Computed properties of BaAgGaSn2 (I4mm)

This crystal was built from BaPtGaSn2 (I4mm; itself a constructed crystal) by replacing Pt by Ag.

Method
Structure relaxed by r2SCAN in a DFT program. Relaxed separately: the hybrid HSE06.

Computing times, on virtual CPUs of a shared AMD EPYC server
Method | k-points | One run
r2SCAN | 8×8×8 | 91 s on 1 CPU
r2SCAN+SOC | 8×8×8 | 1.9 min on 2 CPUs
HSE06 | 7×7×7 | 68 s on 6 CPUs
HISS | 7×7×7 | 62 s on 6 CPUs
One run is the wall time to compute the 5-atom cell from scratch, at fixed geometry with those k-points, plus any analysis of its bands, orbitals and charges, which differs between methods.

The plasma energy is the unscreened one, from the bands' slopes on the Fermi surface, which was sampled on a fine grid of its own, and not on the k-mesh. It is not the plasmon's energy, which is shifted by transitions between bands. Among metals that have been measured, Drude fits to optical data mostly come within 10% of such values for simple and noble metals. They are up to about 40% lower for transition metals and their compounds, and lower still for strongly correlated ones. The mean over directions is a root mean square, and can be far from the value in any one direction: here the values in the basal plane and along c differ by a factor of up to 1.8. The resistivity is only the part that phonons cause in a perfect, ordered crystal, by the Boltzmann equation with harmonic phonons and no thermal expansion. In tests, half of 74 compounds measured 1.1 to 2 times r2SCAN's value, or 1.2 to 2.1 times PBEsol's, in part from their defects. A quarter measured more, carbides often several times as much, and a few about a third less than was computed. The mean over directions is the inverse of the mean conductivity, and is near a polycrystal's value. HSE06 tends to make a metal's bands too wide and its moments too large, so a GGA is often nearer to measurement.

Properties
Method | Formation energy (eV/atom) | Volume per atom (Å³) | Resistivity from phonons at 300 K (mean over directions), in μΩ cm | Drude plasma energy (mean over directions), in eV
r2SCAN | −0.463 | 26.64 | 23.0 | 5.07
HSE06 | −0.456 | 26.66 | n/a | n/a

It has no band gap in r2SCAN. It has none in HSE06 or HISS either.

Stability
At 0 K, r2SCAN finds no imaginary vibration in a supercell of 135 atoms.

Structure
The crystal is tetragonal (I4mm). Its primitive cell in JSON:
{"lattice_angstrom": [[-4.8012, 0.0, 0.0], [0.0, 4.8012, 0.0], [2.4006, -2.4006, -5.7779]], "species": ["Ga", "Sn", "Sn", "Ba", "Ag"], "fractional": [[0.4024, 0.4024, 0.8047], [0.7609, 0.2609, 0.5217], [0.2609, 0.7609, 0.5217], [0.0086, 0.0086, 0.0171], [0.6261, 0.6261, 0.2521]]}